Relaxed structures: P63/mmc Re(10-10) on P-6m2 WC(10-10)

2 cells of Re(10-10) on 3 of WC(10-10), with [1-210] along [0001]; the film is strained by +3.0% and −2.0% in the plane and −0.1% along its normal. The learned potential PET-MAD placed the film on the substrate, for up to three pairs of terminations. DFT then relaxed up to 6 Å on each side of the interface, with the rest of the substrate held and the rest of the film rigid, and the same atoms of each slab alone.

The interface (C15Re20W15), relaxed in r2SCAN+rVV10:
50
Lattice="2.8329 0 0 0 8.7147 0 0 0 35.84" pbc="T T F"
W 2.83 0 6.658
W 2.83 2.904 6.658
W 2.83 5.809 6.658
C 1.413 1.452 7.384
C 1.413 4.357 7.384
C 1.413 7.262 7.384
W 2.831 1.452 9.089
W 2.831 4.357 9.089
W 2.831 7.262 9.089
C 1.411 0 9.945
C 1.411 2.905 9.945
C 1.411 5.81 9.945
W 0 0 11.619
W 0 2.905 11.619
W 0 5.81 11.619
C 1.416 1.452 12.458
C 1.416 4.357 12.458
C 1.416 7.262 12.458
W 0 1.452 14.143
W 0 4.362 14.131
W 0 7.256 14.13
C 1.417 2.926 14.975
C 1.416 5.809 14.951
C 1.417 8.693 14.973
W 0 5.81 16.631
W 0.001 2.93 16.662
W 0.001 8.691 16.658
C 1.418 1.452 17.179
C 1.414 4.363 17.535
C 1.414 7.254 17.519
Re 1.428 1.458 19.104
Re 1.425 5.822 19.058
Re 0.019 3.624 19.777
Re 0.018 8.011 19.79
Re 0.014 5.818 21.396
Re 0.013 1.464 21.466
Re 1.431 3.64 22.113
Re 1.431 7.998 22.117
Re 1.431 5.818 23.748
Re 1.43 1.462 23.757
Re 0.014 3.641 24.505
Re 0.014 7.998 24.505
Re 0.014 1.459 26.117
Re 0.014 5.817 26.117
Re 1.431 3.638 26.919
Re 1.431 7.996 26.919
Re 1.429 1.458 28.506
Re 1.429 5.816 28.506
Re 0.015 3.636 29.131
Re 0.015 7.993 29.131

The strained slab of P63/mmc Re(10-10) alone (Re20), relaxed in r2SCAN+rVV10:
20
Lattice="2.8329 0 0 0 8.7147 0 0 0 23.04" pbc="T T F"
Re 1.438 1.461 6.542
Re 1.438 5.818 6.542
Re 0.021 3.639 7.159
Re 0.021 7.997 7.159
Re 0.022 1.46 8.784
Re 0.022 5.818 8.784
Re 1.438 3.639 9.52
Re 1.438 7.997 9.52
Re 1.438 1.46 11.161
Re 1.438 5.817 11.161
Re 0.021 3.64 11.897
Re 0.021 7.997 11.897
Re 0.021 1.458 13.509
Re 0.021 5.815 13.509
Re 1.438 3.637 14.311
Re 1.438 7.994 14.311
Re 1.436 1.457 15.898
Re 1.436 5.814 15.898
Re 0.022 3.635 16.523
Re 0.022 7.992 16.523
